Relaxed structures from a DFT study of S on Ga's site in free-standing monolayer GaS

They can include metastable forms and reference structures, such as a clean host or a free molecule. Learned potentials proposed many of the starting structures, and made any amorphous part.

A slab (Ga71S73, charge -2, net moment 1 μB), relaxed in HSE06:
144
Lattice="21.5908 0 0 -10.7954 18.6982 0 0 0 21" pbc="T T F"
S -8.882 17.573 7.806
S -0.011 2.168 7.928
S 7.181 2.077 8.032
S 10.804 2.076 8.043
S 5.384 5.185 8.033
S 8.993 5.187 8.031
S 12.602 5.183 8.043
S -3.589 8.298 8.039
S 3.592 8.314 8.031
S 7.191 8.304 8.03
S 10.795 8.3 8.026
S 14.4 8.295 8.037
S -5.389 11.413 8.016
S -1.791 11.42 8.036
S 1.805 11.43 8.043
S 5.398 11.435 8.029
S 8.993 11.423 8.026
S 12.59 11.419 8.02
S -7.181 14.519 8.014
S -3.584 14.536 8.017
S 0.015 14.546 8.036
S 8.977 17.634 8.008
S -5.377 17.654 8.009
S -1.786 17.661 8.027
S 1.823 17.662 8.048
S 3.538 2.081 8.128
S 14.424 2.075 8.073
S 1.789 5.185 8.109
S 16.208 5.169 8.067
S -0.001 8.301 8.058
S 3.617 14.555 8.057
S 7.219 14.562 8.11
S 10.77 14.551 8.08
S 5.449 17.676 8.139
S 18.047 2.059 8.208
S -1.791 5.156 8.163
Ga -10.681 18.685 8.745
Ga 14.416 0 9.149
Ga 5.37 3.108 9.121
Ga 8.984 3.106 9.097
Ga 12.612 3.105 9.116
Ga -3.596 6.228 9.148
Ga 3.59 6.233 9.121
Ga 7.179 6.22 9.094
Ga 10.795 6.223 9.095
Ga 14.41 6.215 9.113
Ga -5.386 9.341 9.095
Ga -1.795 9.341 9.114
Ga 1.797 9.345 9.112
Ga 8.992 9.35 9.09
Ga 12.596 9.345 9.089
Ga 5.389 9.355 9.092
Ga -7.193 12.455 9.084
Ga -3.596 12.463 9.088
Ga 0.004 12.467 9.101
Ga 3.607 12.474 9.11
Ga 7.2 12.467 9.115
Ga 10.792 12.466 9.106
Ga -8.983 15.601 9.079
Ga -5.393 15.584 9.082
Ga -1.795 15.583 9.091
Ga 1.815 15.586 9.115
Ga -7.233 18.649 9.099
Ga -3.604 18.691 9.094
Ga 0.012 18.691 9.102
Ga 16.221 3.104 9.183
Ga 0.009 6.232 9.185
Ga 5.412 15.589 9.173
Ga 9.012 15.633 9.231
Ga -1.71 3.061 9.299
Ga 1.706 3.085 9.252
Ga 7.283 18.672 9.284
S 0.385 0.309 10.886
Ga 12.593 9.352 11.55
Ga -7.2 12.469 11.541
Ga -3.605 12.472 11.549
Ga -9.003 15.643 11.55
Ga -5.406 15.593 11.545
Ga 5.349 3.101 11.575
Ga 8.976 3.105 11.558
Ga 12.604 3.106 11.577
Ga 16.229 3.1 11.638
Ga 0.011 6.24 11.646
Ga 7.177 6.218 11.555
Ga 10.791 6.225 11.555
Ga 14.404 6.222 11.574
Ga -3.607 6.264 11.598
Ga 3.586 6.253 11.576
Ga -5.398 9.362 11.555
Ga -1.801 9.356 11.577
Ga 1.796 9.355 11.575
Ga 5.389 9.358 11.552
Ga 8.992 9.351 11.551
Ga -0.004 12.473 11.561
Ga 3.6 12.472 11.573
Ga 7.186 12.461 11.569
Ga 10.787 12.481 11.562
Ga -1.807 15.585 11.553
Ga 1.8 15.584 11.578
Ga 5.404 15.585 11.634
Ga -7.302 18.64 11.556
Ga -3.622 18.689 11.554
Ga -0.007 18.69 11.562
Ga 3.597 18.689 11.604
Ga 1.606 3.031 11.734
Ga 8.984 15.726 11.717
Ga -1.645 3.062 11.804
Ga 7.339 18.611 11.766
S 3.573 2.036 12.598
S 7.184 2.071 12.621
S 10.783 2.075 12.622
S 5.395 5.192 12.632
S 8.991 5.189 12.616
S 12.585 5.195 12.629
S 3.61 8.343 12.635
S 7.193 8.305 12.607
S 10.793 8.305 12.613
S 14.39 8.315 12.616
S -3.618 8.357 12.648
S -5.403 11.436 12.615
S -1.807 11.446 12.623
S 1.793 11.44 12.628
S 5.388 11.414 12.633
S 8.996 11.412 12.625
S 12.596 11.42 12.612
S -7.192 14.528 12.586
S -3.601 14.543 12.61
S -0.012 14.547 12.625
S 10.818 14.533 12.609
S -5.391 17.65 12.609
S -1.808 17.658 12.618
S 1.769 17.656 12.647
S 14.38 2.078 12.667
S 17.998 2.073 12.703
S 16.183 5.209 12.668
S -1.844 5.286 12.669
S 1.845 5.27 12.667
S -0.003 8.36 12.661
S 3.573 14.531 12.656
S 7.175 14.481 12.652
S -8.97 17.596 12.686
S 5.34 17.654 12.678
S 8.832 17.529 13.006
S -0.001 2.493 13.194

A slab (Ga71S73, charge +1, net moment 2 μB), relaxed in HSE06:
144
Lattice="21.5908 0 0 -10.7954 18.6982 0 0 0 21" pbc="T T F"
S 3.609 2.128 8.143
S -7.164 14.507 8.12
S 10.762 14.518 8.144
S -8.89 17.604 8.112
S -5.345 17.659 8.12
S 7.215 2.089 8.181
S 10.814 2.083 8.197
S 14.412 2.079 8.224
S -1.787 5.174 8.244
S 1.801 5.202 8.213
S 5.408 5.213 8.186
S 9.008 5.2 8.189
S 12.608 5.192 8.204
S 16.206 5.187 8.224
S -3.587 8.299 8.209
S 0.003 8.306 8.211
S 3.6 8.318 8.195
S 7.201 8.314 8.189
S 10.802 8.306 8.19
S 14.405 8.301 8.198
S -5.384 11.41 8.183
S -1.789 11.423 8.194
S 1.804 11.431 8.2
S 5.397 11.43 8.195
S 8.991 11.418 8.186
S 12.599 11.415 8.181
S -3.58 14.539 8.172
S 0.014 14.546 8.193
S 7.196 14.546 8.214
S 3.61 14.552 8.212
S -1.772 17.665 8.182
S 1.821 17.665 8.209
S 5.426 17.668 8.244
S 0.017 2.095 8.271
S 18.007 2.075 8.254
S 8.995 17.645 8.274
Ga -10.688 18.643 8.976
Ga 3.692 0.046 9.148
Ga 12.608 15.486 9.148
Ga 7.229 0.008 9.233
Ga 5.426 3.141 9.239
Ga -7.182 12.443 9.234
Ga 10.794 12.438 9.241
Ga -3.589 12.461 9.248
Ga -5.383 15.58 9.201
Ga -1.785 15.586 9.248
Ga 10.813 0.008 9.265
Ga 14.399 0.006 9.292
Ga 17.975 0.026 9.346
Ga 1.854 3.15 9.296
Ga 9.017 3.127 9.256
Ga 12.604 3.121 9.277
Ga 16.19 3.125 9.308
Ga 19.767 3.127 9.345
Ga -3.596 6.235 9.291
Ga 0.008 6.243 9.293
Ga 7.213 6.242 9.256
Ga 10.806 6.233 9.262
Ga 14.4 6.232 9.277
Ga 3.613 6.25 9.263
Ga -5.39 9.339 9.265
Ga 9.002 9.34 9.256
Ga 12.601 9.335 9.256
Ga -1.794 9.352 9.272
Ga 1.804 9.355 9.269
Ga 5.404 9.352 9.259
Ga 0.005 12.469 9.263
Ga 3.601 12.468 9.269
Ga 7.195 12.452 9.263
Ga 8.999 15.525 9.297
Ga 1.805 15.586 9.272
Ga 5.398 15.58 9.294
S -10.617 18.606 11.397
Ga 3.703 0.101 11.59
Ga 12.566 15.449 11.589
Ga 7.205 0.013 11.699
Ga 10.792 0.009 11.728
Ga 5.419 3.144 11.706
Ga 9.009 3.126 11.718
Ga 12.596 3.123 11.74
Ga 7.212 6.241 11.718
Ga 10.803 6.235 11.725
Ga 14.395 6.237 11.74
Ga 3.617 6.261 11.725
Ga 9.002 9.341 11.719
Ga 12.598 9.342 11.719
Ga -5.401 9.357 11.728
Ga -1.802 9.365 11.735
Ga 1.802 9.362 11.731
Ga 5.403 9.352 11.721
Ga 7.188 12.445 11.726
Ga 10.788 12.443 11.708
Ga -3.603 12.475 11.709
Ga -0.004 12.475 11.725
Ga 3.595 12.466 11.731
Ga 14.392 12.462 11.7
Ga -5.405 15.593 11.663
Ga -1.804 15.591 11.709
Ga 1.79 15.586 11.734
Ga 14.377 0.006 11.754
Ga 17.963 0.001 11.804
Ga -1.809 3.15 11.805
Ga 16.191 3.124 11.772
Ga 1.819 3.175 11.755
Ga -3.607 6.254 11.754
Ga 0.005 6.259 11.754
Ga 8.96 15.545 11.754
Ga 5.383 15.574 11.755
S -9.082 17.715 12.434
S -7.22 14.581 12.743
S -5.436 17.671 12.742
S 3.615 2.081 12.775
S 7.198 2.082 12.771
S 10.793 2.082 12.797
S 14.388 2.081 12.821
S -1.799 5.232 12.833
S 1.823 5.237 12.816
S 5.409 5.203 12.785
S 9.002 5.197 12.79
S 12.596 5.2 12.803
S 16.192 5.207 12.821
S -3.603 8.333 12.806
S 0.001 8.334 12.807
S 3.606 8.326 12.796
S 7.202 8.313 12.788
S 10.801 8.313 12.79
S 14.394 8.32 12.797
S -5.407 11.448 12.78
S -1.81 11.447 12.79
S 1.793 11.437 12.796
S 5.394 11.422 12.796
S 9 11.422 12.786
S 12.597 11.433 12.772
S 3.584 14.54 12.807
S 7.177 14.51 12.817
S 10.806 14.537 12.775
S -3.626 14.566 12.757
S -0.017 14.552 12.791
S 5.37 17.65 12.834
S -1.817 17.666 12.78
S 1.782 17.661 12.806
S 17.992 2.084 12.855
S 0.028 2.217 12.888
S 8.897 17.575 12.884

A slab (Ga71S73, net moment 1 μB), relaxed in HSE06:
144
Lattice="21.5908 0 0 -10.7954 18.6982 0 0 0 21" pbc="T T F"
S -8.874 17.591 8.032
S -7.165 14.506 8.107
S 10.736 14.519 8.139
S -5.342 17.658 8.097
S 0.009 2.11 8.234
S 3.595 2.111 8.172
S 7.212 2.086 8.168
S 10.815 2.08 8.184
S 14.415 2.074 8.214
S -1.791 5.171 8.245
S 1.799 5.206 8.192
S 5.401 5.206 8.176
S 9.006 5.197 8.176
S 12.608 5.189 8.192
S 16.207 5.178 8.218
S -3.593 8.296 8.198
S -0.002 8.302 8.203
S 3.596 8.316 8.182
S 7.197 8.31 8.174
S 10.8 8.305 8.176
S 14.402 8.298 8.187
S -5.389 11.409 8.17
S -1.794 11.419 8.179
S 1.8 11.428 8.188
S 5.391 11.429 8.178
S 8.984 11.416 8.172
S 12.594 11.415 8.167
S -3.582 14.535 8.158
S 0.013 14.543 8.181
S 3.611 14.551 8.207
S 7.197 14.55 8.227
S -1.771 17.662 8.168
S 1.824 17.66 8.194
S 18.006 2.051 8.272
S 8.992 17.632 8.276
S 5.439 17.666 8.26
Ga -10.682 18.632 8.917
Ga 12.59 15.501 9.109
Ga 3.673 0.01 9.164
Ga 7.223 0.001 9.219
Ga 10.819 0.002 9.248
Ga 5.417 3.131 9.236
Ga 9.014 3.121 9.241
Ga 7.206 6.237 9.242
Ga 10.805 6.231 9.248
Ga 8.997 9.344 9.241
Ga 12.598 9.339 9.242
Ga 5.399 9.354 9.243
Ga 10.785 12.447 9.23
Ga 14.401 12.448 9.22
Ga -3.594 12.459 9.233
Ga 0.001 12.466 9.249
Ga -5.385 15.589 9.187
Ga -1.787 15.583 9.233
Ga 12.61 3.114 9.264
Ga 16.198 3.11 9.308
Ga 19.768 3.111 9.347
Ga 1.829 3.153 9.304
Ga -3.597 6.229 9.286
Ga 0.01 6.234 9.287
Ga 3.604 6.245 9.252
Ga 14.402 6.226 9.266
Ga -5.394 9.34 9.253
Ga -1.799 9.348 9.26
Ga 1.8 9.352 9.256
Ga 3.6 12.468 9.259
Ga 7.189 12.456 9.257
Ga 1.808 15.583 9.263
Ga 5.4 15.58 9.313
Ga 3.612 18.696 9.289
Ga 17.99 0.006 9.423
Ga 8.991 15.531 9.366
S 0.667 0.352 11.163
Ga 12.519 15.492 11.549
Ga 3.709 0.033 11.611
Ga 7.212 0.006 11.686
Ga 10.8 0.002 11.709
Ga 5.412 3.133 11.697
Ga 9.009 3.122 11.702
Ga 12.604 3.116 11.726
Ga 7.207 6.238 11.703
Ga 10.803 6.235 11.709
Ga 14.398 6.233 11.728
Ga -3.61 6.252 11.746
Ga 3.61 6.261 11.715
Ga 8.998 9.349 11.702
Ga -1.808 9.363 11.721
Ga 1.797 9.359 11.718
Ga 5.399 9.356 11.704
Ga 12.595 9.351 11.703
Ga 16.182 9.364 11.715
Ga -3.609 12.473 11.693
Ga -0.01 12.471 11.71
Ga 3.591 12.466 11.722
Ga 7.177 12.457 11.716
Ga 10.775 12.466 11.695
Ga 14.376 12.483 11.685
Ga -5.405 15.603 11.651
Ga -1.807 15.587 11.694
Ga 1.79 15.582 11.725
Ga 3.594 18.688 11.748
Ga 16.204 3.102 11.77
Ga 19.777 3.131 11.807
Ga 1.803 3.188 11.76
Ga 0.009 6.252 11.75
Ga 5.388 15.578 11.777
Ga 8.946 15.663 11.836
Ga 7.274 18.62 11.89
S -9.099 17.752 12.393
S 3.613 2.065 12.742
S -7.244 14.611 12.701
S -3.628 14.558 12.739
S 7.204 2.079 12.756
S 10.794 2.079 12.777
S 14.384 2.076 12.81
S -1.804 5.238 12.82
S 5.407 5.2 12.77
S 9.001 5.196 12.771
S 12.594 5.198 12.786
S 16.189 5.203 12.809
S 1.831 5.264 12.829
S -3.612 8.339 12.794
S -0.006 8.337 12.792
S 3.606 8.329 12.78
S 7.199 8.311 12.768
S 10.798 8.314 12.77
S 14.389 8.321 12.781
S -1.817 11.444 12.776
S 1.784 11.432 12.781
S 5.384 11.412 12.783
S 8.994 11.42 12.768
S 12.591 11.437 12.753
S -5.419 11.458 12.762
S -0.024 14.546 12.775
S 3.567 14.529 12.802
S 7.162 14.484 12.814
S 10.809 14.537 12.76
S 5.343 17.648 12.837
S -5.382 17.657 12.76
S -1.805 17.662 12.762
S 1.774 17.656 12.794
S 17.99 2.081 12.854
S 0.02 2.253 12.92
S 8.927 17.582 12.968

A slab (Ga71S73, charge -1), relaxed in HSE06:
144
Lattice="21.5908 0 0 -10.7954 18.6982 0 0 0 21" pbc="T T F"
S -8.841 17.563 7.791
S -7.151 14.489 7.948
S 7.198 2.088 8.05
S 7.19 8.3 8.048
S 10.799 8.294 8.044
S -5.38 11.398 8.03
S 5.387 11.426 8.046
S 8.981 11.407 8.028
S 12.596 11.403 8.02
S -3.571 14.532 8.016
S 10.733 14.513 7.997
S -5.338 17.661 7.96
S -1.767 17.666 8.043
S 0.003 2.092 8.13
S 3.549 2.125 8.105
S 10.818 2.079 8.069
S 14.437 2.076 8.116
S 5.389 5.197 8.058
S 9.002 5.19 8.054
S 12.614 5.181 8.076
S 16.219 5.164 8.117
S -3.581 8.284 8.082
S -0.002 8.287 8.105
S 3.587 8.308 8.062
S 14.409 8.285 8.062
S -1.787 11.412 8.058
S 1.801 11.424 8.07
S 0.02 14.545 8.056
S 7.198 14.549 8.102
S 3.615 14.555 8.083
S 9.001 17.625 8.098
S 1.836 17.665 8.08
S -1.78 5.131 8.228
S 1.784 5.174 8.157
S 5.461 17.677 8.166
S 18.055 2.062 8.251
Ga -10.626 18.584 8.767
Ga 12.603 15.515 8.934
Ga -5.384 15.586 9.036
Ga -7.156 18.689 9.014
Ga 7.215 0.001 9.092
Ga 10.823 0 9.129
Ga 5.392 3.123 9.131
Ga 9.004 3.114 9.12
Ga 7.192 6.225 9.119
Ga 10.805 6.222 9.122
Ga -5.383 9.331 9.125
Ga 1.796 9.345 9.146
Ga 5.39 9.349 9.114
Ga 8.993 9.338 9.105
Ga 12.601 9.332 9.104
Ga 10.786 12.445 9.081
Ga 14.404 12.442 9.071
Ga -3.591 12.457 9.097
Ga 0.004 12.466 9.126
Ga 3.602 12.47 9.133
Ga 7.19 12.453 9.12
Ga -1.786 15.584 9.102
Ga 1.814 15.586 9.141
Ga 14.425 0 9.185
Ga 12.621 3.107 9.153
Ga 16.222 3.105 9.234
Ga -3.591 6.222 9.2
Ga 0.01 6.229 9.242
Ga 3.595 6.236 9.153
Ga 14.415 6.213 9.152
Ga -1.794 9.339 9.152
Ga 5.408 15.584 9.194
Ga 8.997 15.565 9.224
Ga 1.762 3.11 9.323
Ga 7.256 18.686 9.333
Ga -1.752 3.069 9.398
S 0.523 0.266 10.972
Ga 12.525 15.524 11.378
Ga 3.639 0.021 11.463
Ga 10.776 12.465 11.542
Ga 14.371 12.489 11.533
Ga -5.413 15.605 11.499
Ga 7.188 0.006 11.558
Ga 10.794 0 11.59
Ga 5.374 3.122 11.589
Ga 8.995 3.114 11.581
Ga 12.61 3.11 11.614
Ga 7.192 6.226 11.58
Ga 10.8 6.228 11.583
Ga 14.405 6.226 11.613
Ga 3.6 6.27 11.608
Ga 8.995 9.345 11.565
Ga 12.595 9.349 11.565
Ga -5.409 9.375 11.586
Ga -1.808 9.37 11.614
Ga 1.796 9.365 11.609
Ga 5.394 9.36 11.574
Ga -3.613 12.481 11.557
Ga -0.01 12.479 11.586
Ga 3.595 12.473 11.595
Ga 7.179 12.456 11.576
Ga -1.812 15.592 11.562
Ga 1.792 15.587 11.604
Ga 3.601 18.691 11.643
Ga 16.232 3.102 11.692
Ga -3.611 6.275 11.652
Ga 0.007 6.259 11.703
Ga 5.395 15.582 11.656
Ga 8.953 15.683 11.704
Ga 1.649 3.118 11.809
Ga 7.317 18.619 11.809
Ga -1.667 3.094 11.895
S -9.16 17.738 12.216
S -7.25 14.611 12.538
S 3.6 2.031 12.622
S 7.192 2.074 12.634
S 8.998 5.193 12.644
S 7.199 8.311 12.632
S 10.797 8.313 12.634
S 14.386 8.327 12.648
S 8.998 11.417 12.625
S 12.59 11.437 12.605
S -5.428 11.474 12.623
S -1.823 11.465 12.649
S 10.822 14.533 12.588
S -3.636 14.565 12.6
S -0.028 14.556 12.648
S -5.415 17.652 12.603
S -1.82 17.663 12.632
S 10.787 2.077 12.655
S 14.381 2.076 12.708
S 5.405 5.197 12.657
S 12.588 5.199 12.665
S 16.182 5.215 12.715
S -1.843 5.307 12.744
S 1.859 5.304 12.734
S -3.628 8.377 12.686
S -0.006 8.377 12.703
S 3.616 8.353 12.666
S 1.787 11.45 12.658
S 5.39 11.418 12.651
S 3.569 14.532 12.679
S 7.17 14.474 12.674
S 5.347 17.644 12.721
S 1.769 17.657 12.677
S 17.993 2.068 12.778
S 8.897 17.531 12.941
S 0.025 2.473 13.209

A slab (Ga71S73, charge -2, net moment 1 μB), relaxed in HSE06:
144
Lattice="21.5908 0 0 -10.7954 18.6982 0 0 0 21" pbc="T T F"
S -8.833 17.627 7.746
S -7.144 14.497 7.978
S 10.72 14.519 8.038
S -5.327 17.658 8.001
S 3.555 2.141 8.138
S 7.199 2.092 8.095
S 10.819 2.083 8.123
S 5.393 5.204 8.114
S 9.002 5.196 8.112
S 12.612 5.187 8.136
S -3.586 8.289 8.142
S 3.589 8.311 8.121
S 7.195 8.308 8.115
S 10.797 8.301 8.117
S 14.406 8.293 8.131
S -5.386 11.405 8.079
S -1.788 11.412 8.117
S 1.804 11.424 8.131
S 5.395 11.428 8.114
S 8.994 11.417 8.102
S 12.593 11.406 8.09
S -3.568 14.528 8.076
S 0.025 14.541 8.109
S 3.62 14.552 8.141
S -1.76 17.664 8.088
S 1.84 17.664 8.134
S -0.003 2.094 8.175
S 14.436 2.078 8.172
S 1.783 5.177 8.21
S 16.217 5.168 8.174
S -0.002 8.289 8.16
S 7.206 14.551 8.186
S 9.007 17.632 8.155
S 5.465 17.676 8.227
S 18.053 2.063 8.308
S -1.783 5.135 8.281
Ga -10.594 18.574 8.818
Ga 12.602 15.535 8.969
Ga -7.17 18.686 9.03
Ga 7.214 -0.001 9.134
Ga -5.398 15.582 9.088
Ga 10.822 -0.001 9.179
Ga 14.429 -0.001 9.24
Ga 5.386 3.124 9.179
Ga 8.999 3.117 9.172
Ga 12.62 3.112 9.207
Ga 3.595 6.236 9.209
Ga 7.192 6.232 9.179
Ga 10.802 6.231 9.185
Ga 14.415 6.224 9.212
Ga -1.797 9.341 9.209
Ga 1.797 9.344 9.204
Ga 12.599 9.349 9.178
Ga -5.387 9.36 9.186
Ga 5.393 9.352 9.179
Ga 8.996 9.364 9.177
Ga -3.611 12.45 9.155
Ga 7.214 12.448 9.195
Ga 0.001 12.463 9.182
Ga 3.609 12.468 9.195
Ga 10.838 12.5 9.188
Ga 14.364 12.489 9.159
Ga -1.786 15.581 9.151
Ga 1.818 15.582 9.196
Ga 16.224 3.109 9.289
Ga -3.593 6.229 9.256
Ga 0.009 6.23 9.295
Ga 5.415 15.581 9.259
Ga 9.024 15.575 9.295
Ga -1.744 3.067 9.445
Ga 1.76 3.1 9.361
Ga 7.272 18.682 9.39
S 0.534 0.21 11.03
Ga 12.542 15.238 11.364
Ga -7.185 18.673 11.481
Ga 7.182 0.003 11.597
Ga 5.358 3.103 11.636
Ga 8.987 3.114 11.632
Ga 7.184 6.223 11.639
Ga 10.794 6.233 11.644
Ga -5.411 9.4 11.648
Ga 5.392 9.357 11.64
Ga 8.989 9.358 11.638
Ga 12.593 9.361 11.64
Ga -3.634 12.47 11.617
Ga -0.015 12.474 11.642
Ga 10.803 12.496 11.628
Ga 14.317 12.537 11.594
Ga -5.416 15.596 11.557
Ga -1.808 15.585 11.61
Ga -0.005 18.696 11.638
Ga 12.606 3.114 11.668
Ga 16.229 3.105 11.747
Ga 14.405 6.235 11.672
Ga -3.612 6.28 11.707
Ga 3.594 6.259 11.664
Ga -1.81 9.368 11.672
Ga 1.794 9.358 11.667
Ga 7.195 12.447 11.652
Ga 3.597 12.468 11.656
Ga 1.794 15.582 11.658
Ga 5.397 15.578 11.718
Ga 3.6 18.689 11.697
Ga 1.645 3.081 11.846
Ga 0.007 6.249 11.756
Ga 8.973 15.688 11.783
Ga -1.671 3.089 11.941
Ga 7.319 18.618 11.868
S -9.131 17.636 12.205
S -3.62 14.563 12.647
S -5.41 17.657 12.635
S 3.59 1.999 12.655
S 7.188 2.07 12.68
S 10.783 2.076 12.705
S 5.397 5.182 12.708
S 8.993 5.189 12.702
S 12.586 5.199 12.722
S 3.61 8.343 12.725
S 7.19 8.3 12.698
S 10.791 8.308 12.7
S 14.39 8.326 12.709
S -3.627 8.376 12.742
S 1.785 11.445 12.713
S 5.384 11.414 12.717
S 8.985 11.404 12.72
S 12.588 11.428 12.7
S -5.43 11.472 12.697
S -1.823 11.461 12.704
S 3.566 14.53 12.74
S 7.166 14.477 12.735
S 10.788 14.534 12.721
S -7.195 14.615 12.667
S -0.024 14.553 12.702
S -1.82 17.662 12.677
S 1.766 17.656 12.728
S 14.377 2.077 12.762
S 17.987 2.072 12.833
S 16.181 5.216 12.772
S -1.845 5.302 12.795
S 1.855 5.281 12.778
S -0.006 8.368 12.759
S 5.341 17.647 12.778
S 8.879 17.538 13.024
S 0.016 2.46 13.254

A slab (Ga71S73, charge +2, net moment 1 μB), relaxed in rev-vdW-DF2:
144
Lattice="21.6599 0 0 -10.83 18.7581 0 0 0 21" pbc="T T F"
S 3.659 2.112 8.138
S 18.013 2.07 8.135
S -1.801 5.232 8.147
S 1.831 5.244 8.129
S -7.199 14.583 8.149
S 10.8 14.565 8.136
S -5.373 17.722 8.13
S 7.25 2.091 8.171
S 10.844 2.087 8.174
S 14.435 2.088 8.167
S 0.032 2.186 8.178
S 5.437 5.233 8.17
S 9.042 5.22 8.183
S 12.648 5.216 8.192
S 16.252 5.213 8.185
S -3.609 8.338 8.191
S 0.002 8.336 8.18
S 3.617 8.348 8.172
S 7.23 8.348 8.174
S 10.841 8.345 8.193
S 14.449 8.342 8.196
S -5.414 11.463 8.191
S -1.806 11.463 8.182
S 1.797 11.459 8.175
S 5.407 11.458 8.167
S 9.026 11.457 8.168
S 12.641 11.468 8.186
S -3.61 14.591 8.18
S -0.007 14.585 8.175
S 3.594 14.58 8.21
S -8.921 17.692 8.18
S -1.792 17.716 8.172
S 1.796 17.711 8.167
S 8.943 17.668 8.236
S 7.215 14.58 8.257
S 5.405 17.716 8.257
Ga 0 0 8.711
Ga 19.772 3.163 9.192
Ga 12.625 15.542 9.194
Ga 7.252 0.007 9.262
Ga 10.833 0.005 9.269
Ga 14.387 0.02 9.277
Ga 3.742 0.065 9.257
Ga 9.052 3.136 9.268
Ga 12.636 3.13 9.274
Ga 16.218 3.137 9.271
Ga 1.928 3.208 9.256
Ga 5.473 3.16 9.258
Ga -3.607 6.262 9.274
Ga 0.023 6.255 9.254
Ga 3.632 6.277 9.261
Ga 7.242 6.271 9.268
Ga 10.842 6.26 9.273
Ga 14.447 6.259 9.279
Ga -5.409 9.383 9.287
Ga -1.801 9.383 9.275
Ga 1.808 9.38 9.27
Ga 5.422 9.379 9.269
Ga 9.029 9.378 9.274
Ga 12.644 9.382 9.28
Ga 7.211 12.45 9.278
Ga -7.211 12.503 9.275
Ga -3.605 12.507 9.275
Ga -0.003 12.504 9.274
Ga 3.599 12.478 9.276
Ga 10.826 12.477 9.272
Ga -1.802 15.634 9.271
Ga 1.776 15.636 9.276
Ga 5.381 15.612 9.299
Ga -5.401 15.65 9.255
Ga 17.985 0.064 9.353
Ga 9.047 15.542 9.354
S 0.808 0.466 11.196
Ga 19.737 3.117 11.629
Ga 12.567 15.535 11.631
Ga 7.261 0.012 11.731
Ga 10.833 0.006 11.73
Ga 14.391 0.013 11.737
Ga 3.807 0.064 11.708
Ga 9.056 3.138 11.73
Ga 12.641 3.13 11.735
Ga 16.229 3.12 11.739
Ga 5.482 3.165 11.723
Ga 1.959 3.264 11.707
Ga -3.597 6.236 11.743
Ga 0.023 6.245 11.718
Ga 3.641 6.282 11.731
Ga 7.245 6.274 11.73
Ga 10.845 6.262 11.739
Ga 14.453 6.258 11.743
Ga -1.804 9.378 11.736
Ga 1.804 9.373 11.732
Ga 5.422 9.379 11.73
Ga 9.031 9.383 11.736
Ga 12.646 9.388 11.743
Ga -7.228 12.525 11.744
Ga -3.611 12.507 11.736
Ga -0.008 12.5 11.737
Ga 3.593 12.473 11.739
Ga 7.207 12.457 11.737
Ga 10.817 12.495 11.74
Ga -1.811 15.634 11.733
Ga 1.768 15.633 11.739
Ga -5.41 15.656 11.719
Ga -5.409 9.382 11.751
Ga 5.375 15.608 11.773
Ga 9.005 15.674 11.825
Ga 7.247 18.72 11.824
S 0.095 1.942 12.52
S -9.101 17.869 12.521
S 9.054 17.733 12.732
S 3.665 2.116 12.824
S 7.251 2.096 12.822
S 10.844 2.087 12.827
S 14.44 2.086 12.84
S 18.051 2.083 12.842
S -1.756 5.131 12.804
S 5.44 5.232 12.821
S 9.041 5.22 12.819
S 12.649 5.214 12.822
S 16.259 5.2 12.829
S -3.597 8.319 12.832
S -0.003 8.316 12.817
S 3.618 8.346 12.827
S 7.229 8.348 12.827
S 10.839 8.347 12.822
S 14.447 8.341 12.833
S 1.789 11.449 12.834
S 5.403 11.45 12.839
S -5.424 11.484 12.832
S -1.812 11.459 12.829
S 9.026 11.463 12.841
S 12.633 11.48 12.83
S 7.193 14.548 12.796
S -3.629 14.597 12.818
S -0.02 14.583 12.835
S 3.57 14.567 12.817
S 10.83 14.591 12.844
S -7.264 14.672 12.805
S -1.792 17.718 12.828
S 1.787 17.712 12.838
S 5.366 17.713 12.794
S 1.832 5.259 12.87
S -5.359 17.715 12.871
